Relaxed structures from a DFT study of La in place of Hf at the head-to-tail 90° domain wall on (011) in polar orthorhombic (Pca21) HfO2

They can include metastable forms and reference structures, such as a clean host or a free molecule. Learned potentials proposed many of the starting structures, and made any amorphous part.

The defect with the wall at one place (Hf87LaO176, charge -1), relaxed in r2SCAN+rVV10:
264
Lattice="7.1141 5.2312 0 0 10.4624 0 3.5564 -0.0795 39.3342" pbc="T T T"
O 1.425 3.361 0.3
O 1.425 8.592 0.3
O 4.842 3.724 0.767
O 1.599 6.043 0.816
O 4.842 8.956 0.767
O 1.599 11.275 0.816
Hf 6.66 7.956 0.855
Hf 6.66 13.188 0.855
Hf 3.145 2.46 0.958
O 5.016 6.362 1.002
Hf 3.145 7.691 0.958
O 5.016 11.593 1.002
O 6.764 9.691 2.118
O 6.764 14.922 2.118
O 2.932 4.053 2.498
O 2.932 9.284 2.498
Hf 4.815 5.035 2.617
O 7.149 7.102 2.607
Hf 4.815 10.266 2.617
O 7.149 12.333 2.607
Hf 1.311 5.394 2.771
O 3.176 6.65 2.771
Hf 1.311 10.626 2.77
O 3.176 11.881 2.771
O 4.941 8.531 3.851
O 4.941 13.762 3.851
O 1.129 3.804 4.33
O 5.424 5.913 4.34
O 1.129 9.035 4.33
O 5.425 11.144 4.339
Hf 2.982 2.773 4.405
Hf 2.983 8.004 4.405
O 1.403 1.206 4.614
O 1.404 6.437 4.614
Hf 6.636 7.668 4.553
Hf 6.637 12.9 4.553
O 3.163 4.524 5.602
O 3.163 9.755 5.602
O 3.665 7.144 6.104
O 6.437 9.234 6.106
O 3.664 12.375 6.104
O 6.437 14.465 6.106
Hf 1.184 5.044 6.191
Hf 1.184 10.275 6.191
Hf 4.852 5.386 6.317
Hf 4.852 10.618 6.316
O 6.718 6.609 6.394
O 6.718 11.84 6.394
O 1.377 3.288 7.372
O 1.377 8.519 7.372
O 4.645 3.824 7.879
O 1.892 5.904 7.88
O 4.644 9.056 7.879
O 1.892 11.135 7.88
Hf 6.503 8.005 7.969
Hf 6.504 13.236 7.97
Hf 3.068 2.433 8.094
Hf 3.068 7.664 8.094
O 4.928 6.444 8.17
O 4.928 11.675 8.169
O 6.706 4.534 9.138
O 6.706 9.766 9.137
O 2.856 3.992 9.653
Hf 4.715 5.046 9.745
O 7.221 7.146 9.652
O 2.856 9.224 9.652
Hf 4.715 10.278 9.743
O 7.221 12.378 9.654
Hf 1.283 5.386 9.871
O 3.141 6.606 9.947
Hf 1.283 10.618 9.87
O 3.143 11.837 9.946
O 4.922 3.282 10.906
O 4.921 8.515 10.903
O 1.067 3.827 11.424
O 5.435 5.904 11.426
O 1.071 9.061 11.427
O 5.436 11.136 11.428
Hf 2.93 2.772 11.523
Hf 2.93 8.004 11.521
Hf 6.609 7.662 11.643
Hf 6.613 12.897 11.647
O 1.356 1.216 11.72
O 1.354 6.446 11.722
O 3.136 4.538 12.669
O 3.14 9.772 12.675
O 3.648 1.917 13.206
O 6.397 3.994 13.196
O 3.654 7.149 13.199
O 6.393 9.219 13.199
Hf 8.257 10.274 13.293
Hf 8.262 15.515 13.298
Hf 4.82 5.386 13.425
Hf 4.824 10.623 13.42
O 6.685 6.598 13.493
O 6.682 11.833 13.497
O 1.353 3.273 14.444
O 1.355 8.52 14.435
O 1.869 0.669 14.988
O 4.603 3.829 14.97
O 1.879 5.891 14.963
O 4.608 9.053 14.978
Hf 6.476 7.992 15.063
Hf 6.478 13.245 15.065
Hf 3.035 2.437 15.218
Hf 3.026 7.657 15.202
O 4.892 6.454 15.269
O 4.891 11.689 15.276
O 6.659 4.548 16.218
O 6.674 9.748 16.217
O 2.826 3.998 16.744
O 7.268 12.408 16.703
O 7.169 7.149 16.762
O 2.836 9.209 16.772
Hf 4.687 10.277 16.818
Hf 4.676 5.056 16.853
Hf 8.351 5.38 16.995
O 3.112 6.603 17.042
Hf 8.355 10.618 16.978
O 3.095 1.366 17.085
O 4.848 3.327 18.074
O 4.852 8.643 18.23
O 5.521 11.219 18.347
O 5.342 5.958 18.526
O 8.19 9.073 18.504
O 8.112 14.292 18.451
Hf 2.843 7.977 18.645
Hf 2.874 2.765 18.662
Hf 6.581 12.928 18.742
Hf 6.585 7.681 18.779
O 8.454 11.669 18.834
O 8.386 6.429 18.857
O 3.09 4.487 19.966
O 2.815 9.562 19.98
O 6.383 4.007 20.26
O 3.382 1.94 20.411
O 3.555 7.109 20.367
O 6.664 9.084 20.409
Hf 8.122 5.045 20.482
Hf 8.279 10.326 20.488
La 4.785 10.434 20.502
Hf 4.806 5.362 20.565
O 6.533 6.615 20.593
O 6.711 11.908 20.597
O 8.39 13.871 21.838
O 8.531 8.695 21.908
O 4.948 3.715 22.21
O 8.374 6.095 22.228
O 8.642 11.323 22.224
Hf 6.774 7.74 22.323
Hf 3.202 2.624 22.387
O 4.747 6.243 22.428
Hf 3.106 7.789 22.351
O 4.979 8.775 22.376
Hf 6.626 12.971 22.361
O 4.843 11.633 22.587
O 3.062 9.597 23.597
O 3.122 4.325 23.75
O 6.866 4.086 23.967
O 6.911 9.317 23.979
O 2.713 1.769 24.134
Hf 5.011 5.049 24.091
Hf 4.996 10.191 24.066
O 6.835 11.93 24.142
Hf 8.518 5.354 24.195
O 6.692 6.687 24.161
O 2.831 6.991 24.163
Hf 8.569 10.582 24.209
O 4.944 3.263 25.361
O 4.921 8.518 25.413
O 8.709 8.962 25.835
O 4.51 11.127 25.814
Hf 6.881 13.176 25.847
O 8.726 14.2 25.798
O 4.529 5.9 25.867
Hf 6.869 7.946 25.858
Hf 3.235 2.407 26.009
O 8.424 6.356 26.073
Hf 3.233 7.624 26.062
O 8.466 11.588 26.085
O 6.715 4.441 27.131
O 6.714 9.68 27.138
O 3.431 3.972 27.598
O 6.248 7.086 27.607
O 3.416 9.208 27.61
O 6.245 12.315 27.588
Hf 8.673 5.004 27.65
Hf 8.681 10.222 27.66
O 3.145 1.352 27.848
Hf 5.037 5.336 27.798
Hf 5.027 10.57 27.765
O 3.15 6.568 27.889
O 8.511 8.487 28.906
O 8.506 13.717 28.897
Hf 3.371 2.719 29.436
O 5.222 3.761 29.385
O 8.01 5.863 29.375
O 5.22 8.996 29.381
O 8.003 11.091 29.378
Hf 3.369 7.958 29.451
Hf 6.811 7.622 29.561
O 4.941 11.612 29.635
Hf 6.812 12.847 29.551
O 4.949 6.387 29.657
O 3.181 4.468 30.666
O 3.178 9.7 30.672
O 7.011 3.958 31.159
Hf 5.162 5.003 31.22
O 9.801 7.088 31.151
O 7.008 9.191 31.161
Hf 5.161 10.239 31.212
O 9.795 12.321 31.155
Hf 8.597 5.338 31.34
Hf 8.599 10.567 31.337
O 6.738 6.572 31.43
O 6.73 11.804 31.424
O 4.97 8.492 32.448
O 4.971 3.261 32.452
O 4.472 5.866 32.926
O 8.794 8.997 32.926
O 4.473 11.096 32.925
O 8.794 14.229 32.928
Hf 6.95 7.948 32.998
Hf 6.952 13.178 32.995
Hf 3.275 2.393 33.118
Hf 3.275 7.626 33.12
O 8.525 6.385 33.207
O 8.522 11.615 33.205
O 6.762 4.437 34.276
O 6.762 9.668 34.278
O 3.455 3.961 34.703
O 6.263 7.068 34.697
O 3.456 9.192 34.703
O 6.265 12.299 34.697
Hf 8.744 5.013 34.779
Hf 8.744 10.245 34.778
Hf 5.051 5.319 34.9
Hf 5.051 10.551 34.899
O 3.22 1.35 34.974
O 3.219 6.582 34.974
O 8.573 8.524 36.048
O 8.573 13.755 36.049
O 5.155 3.722 36.485
O 8.153 5.933 36.473
O 5.155 8.953 36.486
O 8.154 11.164 36.473
Hf 3.381 2.665 36.587
Hf 3.381 7.896 36.588
Hf 6.838 7.668 36.654
Hf 6.838 12.899 36.653
O 4.991 6.331 36.763
O 4.992 11.562 36.763
O 6.967 4.056 38.107
O 6.967 9.287 38.107
O 10.302 9.552 38.063
O 10.301 14.783 38.063
O 9.954 6.962 38.314
O 9.954 12.193 38.315
Hf 5.192 5.003 38.369
Hf 5.193 10.234 38.369
Hf 8.573 5.314 38.469
O 6.872 6.672 38.459
Hf 8.573 10.545 38.469
O 6.872 11.903 38.459
